Relaxed surfaces of BaPtSe3 (P63/mmc)

Miller indices refer to the conventional cell with roughly a = 7.0 Å, c = 6.2 Å. A slab's termination, or an adsorbate's site, needn't be the most stable one. Unless it was free, the lattice is the bulk crystal's, which may come from another functional.

A (30-31) slab (12 Ba, 12 Pt and 36 Se atoms), relaxed in r2SCAN+rVV10 with the first 21 atoms held:
60
Lattice="6.9021 0 0 3.451 20.0549 0 0 0 28.1624" pbc="T T F"
Pt 6.902 3.046 12.179
Se 1.689 1.232 12.635
Se 5.213 1.232 12.635
Se 3.451 17.951 12.615
Ba 6.902 17.938 12.655
Pt 6.902 6.091 13.13
Se 5.213 10.95 13.626
Se 8.591 10.95 13.626
Ba 3.451 14.299 13.606
Se 6.902 14.286 13.646
Pt 6.902 9.137 14.081
Se 6.902 3.987 14.517
Se 1.689 7.323 14.537
Se 5.213 7.323 14.537
Ba 3.451 3.974 14.557
Pt 6.902 12.182 15.032
Se 3.451 0.323 15.548
Ba 6.902 0.335 15.508
Se 5.213 17.041 15.528
Se 8.591 17.041 15.528
Pt 6.902 15.228 15.983
Se 4.27 12.48 7.858
Se 7.869 12.832 8.021
Se 3.238 15.854 8.038
Pt 2.598 10.907 8.435
Ba 6.744 15.955 8.427
Se 4.161 9.143 8.784
Pt 2.88 13.817 9.406
Se 6.902 2.104 9.834
Se 5.196 18.721 9.83
Se 8.731 18.745 9.811
Ba 3.431 2.314 10.223
Pt 3.427 16.905 10.299
Ba 6.023 11.418 10.386
Se 4.862 14.732 10.709
Se 2.478 11.469 10.785
Se 8.508 15.343 10.984
Pt 3.473 20.031 11.175
Se 1.71 4.86 11.728
Se 5.181 4.855 11.746
Ba 3.413 7.899 11.726
Se 6.892 8.198 11.734
Ba 3.445 9.825 16.192
Se 5.196 13.408 16.421
Se 8.605 13.407 16.42
Se 6.91 10.049 16.453
Pt 6.91 18.308 16.985
Se 1.656 3.149 17.285
Ba 6.873 6.424 17.304
Se 4.886 3.526 17.46
Se 3.372 6.856 17.803
Pt 3.4 1.419 17.853
Ba 3.447 15.892 17.902
Se 6.905 16.179 18.33
Se 5.237 19.606 18.317
Se 8.566 19.68 18.342
Pt 2.945 4.601 18.754
Ba 6.679 2.368 19.811
Se 3.152 2.51 20.096
Se 0.992 5.313 20.092
